Relaxed structures: ScPd2Pb

The amount of Bi in ScPd2Pb was varied, by putting it in place of one Pb atom in cells of 32 and 16 atoms. In each cell the atoms and the lattice relaxed.

ScPd2Pb (Fm-3m), relaxed in WC (Quantum ESPRESSO):
{"group": "Fm-3m", "cell": {"a": 6.596}, "sites": [["Pb", "4b", 0, 0, 0.5], ["Pd", "8c", 0.25, 0.25, 0.25], ["Sc", "4a", 0, 0, 0]]}

Bi substituting for Pb in ScPd2Pb (Fm-3m), 12.5% Bi, relaxed in r2SCAN (VASP):
{"group": "Fm-3m", "cell": {"a": 13.312}, "sites": [["Bi", "4b", 0, 0, 0.5], ["Pb", "4a", 0, 0, 0], ["Pb", "24d", 0, 0.25, 0.25], ["Pd", "32f", 0.125, 0.125, 0.125], ["Pd", "32f", 0.1266, 0.1266, 0.3734], ["Sc", "8c", 0.25, 0.25, 0.25], ["Sc", "24e", 0, 0, 0.2491]]}

Bi substituting for Pb in ScPd2Pb (Fm-3m), 12.5% Bi, relaxed in PBEsol (GPAW):
{"group": "Fm-3m", "cell": {"a": 13.187}, "sites": [["Bi", "4b", 0, 0, 0.5], ["Pb", "4a", 0, 0, 0], ["Pb", "24d", 0, 0.25, 0.25], ["Pd", "32f", 0.125, 0.125, 0.125], ["Pd", "32f", 0.1263, 0.1263, 0.3737], ["Sc", "8c", 0.25, 0.25, 0.25], ["Sc", "24e", 0, 0, 0.249]]}

Bi substituting for Pb in ScPd2Pb (Fm-3m), 12.5% Bi, relaxed in r2SCAN-L (VASP):
{"group": "Fm-3m", "cell": {"a": 13.372}, "sites": [["Bi", "4b", 0, 0, 0.5], ["Pb", "4a", 0, 0, 0], ["Pb", "24d", 0, 0.25, 0.25], ["Pd", "32f", 0.125, 0.125, 0.125], ["Pd", "32f", 0.1266, 0.1266, 0.3734], ["Sc", "8c", 0.25, 0.25, 0.25], ["Sc", "24e", 0, 0, 0.2492]]}

Bi substituting for Pb in ScPd2Pb (Fm-3m), 25% Bi, relaxed in r2SCAN (VASP):
{"group": "Pm-3m", "cell": {"a": 6.663}, "sites": [["Bi", "1b", 0.5, 0.5, 0.5], ["Pb", "3d", 0, 0, 0.5], ["Pd", "8g", 0.2464, 0.2464, 0.2464], ["Sc", "1a", 0, 0, 0], ["Sc", "3c", 0, 0.5, 0.5]]}

Bi substituting for Pb in ScPd2Pb (Fm-3m), 25% Bi, relaxed in PBEsol (GPAW):
{"group": "Pm-3m", "cell": {"a": 6.601}, "sites": [["Bi", "1b", 0.5, 0.5, 0.5], ["Pb", "3d", 0, 0, 0.5], ["Pd", "8g", 0.2468, 0.2468, 0.2468], ["Sc", "1a", 0, 0, 0], ["Sc", "3c", 0, 0.5, 0.5]]}

Bi substituting for Pb in ScPd2Pb (Fm-3m), 25% Bi, relaxed in WC (Quantum ESPRESSO):
{"group": "Pm-3m", "cell": {"a": 6.613}, "sites": [["Bi", "1b", 0.5, 0.5, 0.5], ["Pb", "3d", 0, 0, 0.5], ["Pd", "8g", 0.2471, 0.2471, 0.2471], ["Sc", "1a", 0, 0, 0], ["Sc", "3c", 0, 0.5, 0.5]]}

Bi substituting for Pb in ScPd2Pb (Fm-3m), 25% Bi, relaxed in r2SCAN-L (VASP):
{"group": "Pm-3m", "cell": {"a": 6.695}, "sites": [["Bi", "1b", 0.5, 0.5, 0.5], ["Pb", "3d", 0, 0, 0.5], ["Pd", "8g", 0.2462, 0.2462, 0.2462], ["Sc", "1a", 0, 0, 0], ["Sc", "3c", 0, 0.5, 0.5]]}
